Relaxed surfaces of SrZr7La8N16 (P-1)

Miller indices refer to the conventional cell with roughly a = 6.2 Å, b = 9.1 Å, c = 9.1 Å, alpha = 98.2°, beta = 84.0°, gamma = 108.3°. A slab's termination, or an adsorbate's site, needn't be the most stable one. Unless it was free, the lattice is the bulk crystal's, which may come from another functional.

A (122) slab (40 La, 80 N, 5 Sr and 35 Zr atoms), relaxed in r2SCAN:
160
Lattice="13.7669 0 0 -3.4467 14.1784 0 0 0 25.8591" pbc="T T F"
Sr 6.881 3.306 7.753
La -0.005 6.829 7.907
La 3.421 6.814 7.948
La 10.336 6.858 7.945
N 1.748 11.991 7.889
La 3.455 13.719 7.885
La -0.054 13.916 7.868
La 6.923 13.967 7.897
N 8.938 1.682 8.032
N 12.112 1.851 8.006
La 6.884 6.928 7.957
N 5.166 8.876 8.02
La 10.303 13.938 7.986
N 4.846 1.642 8.067
N 1.644 1.815 8.073
N 12.062 4.927 8.143
N -1.699 8.905 8.055
N 1.708 8.884 8.113
N 8.574 8.875 8.059
N 5.197 11.995 8.145
Zr -0.006 3.345 8.248
Zr 10.403 3.359 8.215
N 1.706 4.901 8.156
N 4.965 5.016 8.186
N 8.785 5.055 8.168
Zr -0.062 10.392 8.234
Zr 3.464 10.352 8.225
N -1.799 11.99 8.184
N 8.622 11.967 8.174
Zr 3.357 3.321 8.251
Zr 6.906 10.441 8.256
Zr 10.302 10.45 8.28
N -0.028 3.493 10.313
N 3.435 3.452 10.3
N 10.347 3.483 10.274
N -0.002 6.586 10.286
N -0.166 10.446 10.268
N 3.592 10.43 10.26
N 6.894 10.568 10.305
N 10.287 10.556 10.334
N 3.63 13.772 10.341
N 6.876 3.518 10.413
Zr 5.22 5.012 10.426
Zr 8.554 5.035 10.425
N 6.892 6.568 10.449
N -0.199 13.776 10.448
La 12.041 1.438 10.502
La 5.185 1.465 10.467
La 8.601 1.519 10.476
Zr 1.736 5.072 10.49
Zr 12.01 5.059 10.481
N 3.414 6.619 10.509
N 10.314 6.599 10.515
La 1.713 8.54 10.548
La 5.188 8.517 10.543
Sr 1.714 12.131 10.482
Zr 8.59 12.142 10.498
Zr -1.732 12.17 10.498
Zr 5.178 12.177 10.466
N 6.875 13.672 10.52
N 10.305 13.667 10.534
La 1.682 1.464 10.572
La -1.77 8.533 10.556
La 8.594 8.529 10.558
N 1.895 5.035 12.674
N 11.853 5.016 12.674
N 5.173 5.16 12.701
N 8.579 5.154 12.721
N -1.731 12.227 12.719
N 5.158 12.247 12.718
N 8.568 12.233 12.749
Zr 6.864 13.758 12.84
N 12.021 1.059 12.915
La 0.003 3.119 12.881
La 3.478 3.123 12.908
La 10.267 3.117 12.89
La 6.873 3.151 12.93
Sr -0.009 6.681 12.93
Zr 3.477 6.687 12.919
Zr 6.875 6.681 12.93
Zr 10.273 6.675 12.94
La 6.876 10.211 12.93
N 1.729 12.303 12.944
Zr 10.295 13.764 12.875
La -0.021 10.243 12.978
La 3.482 10.246 12.969
La 10.272 10.239 12.951
Zr 0.008 13.777 12.984
Zr 3.439 13.783 13.019
N 1.714 1.135 13.141
N 5.182 1.129 13.11
N 8.592 1.115 13.141
N 5.171 8.209 13.138
N 8.576 8.202 13.158
N -1.913 8.327 13.185
N 1.897 8.346 13.185
La 1.753 4.83 15.303
La 5.156 4.833 15.301
La 8.562 4.846 15.316
La 12.037 4.822 15.311
N 10.336 6.744 15.35
N 3.436 6.763 15.344
La -1.699 11.899 15.288
N -0.002 13.874 15.325
N 3.428 13.869 15.339
Zr 1.714 1.192 15.361
Zr 5.159 1.22 15.361
Zr 8.572 1.186 15.393
Sr 12.035 1.231 15.377
N 6.858 6.794 15.41
Zr -1.753 8.29 15.37
Zr 1.74 8.303 15.379
Zr 5.196 8.327 15.434
Zr 8.53 8.35 15.433
N 6.874 9.844 15.447
La 5.149 11.844 15.383
La 1.709 11.924 15.357
La 8.565 11.898 15.392
N -3.265 13.765 15.411
N 3.463 2.807 15.525
N 0.011 9.87 15.546
N 6.673 13.769 15.518
N 6.856 2.794 15.554
N 0.149 2.917 15.592
N 10.157 2.933 15.599
N -0.015 6.776 15.573
N 3.403 9.88 15.585
N 10.315 9.91 15.559
Zr 3.447 2.913 17.579
Zr 6.844 2.921 17.603
Zr 0.045 2.97 17.625
Zr 10.286 3.011 17.634
Zr -0.011 10.018 17.611
Zr 3.347 10.004 17.644
Zr 10.393 10.041 17.608
N 1.782 1.372 17.675
N 5.128 1.395 17.686
N 8.553 1.368 17.714
N 12.041 4.478 17.746
N 4.965 8.307 17.691
N 8.785 8.347 17.673
N 1.688 8.435 17.716
N -1.723 8.462 17.703
N 1.682 4.457 17.805
N 5.176 4.488 17.8
N 8.584 4.486 17.839
N -1.662 11.547 17.786
N 4.812 11.68 17.827
N 8.904 11.72 17.792
La 6.866 6.434 17.902
La 3.414 6.504 17.914
La 10.329 6.548 17.911
N 1.638 11.511 17.853
La 0 13.602 17.873
N 12.002 1.371 17.97
La -0.012 6.533 17.952
La 3.38 13.573 17.962
La 10.357 13.625 17.991
La 6.848 13.821 17.975
Sr 6.869 10.057 18.106
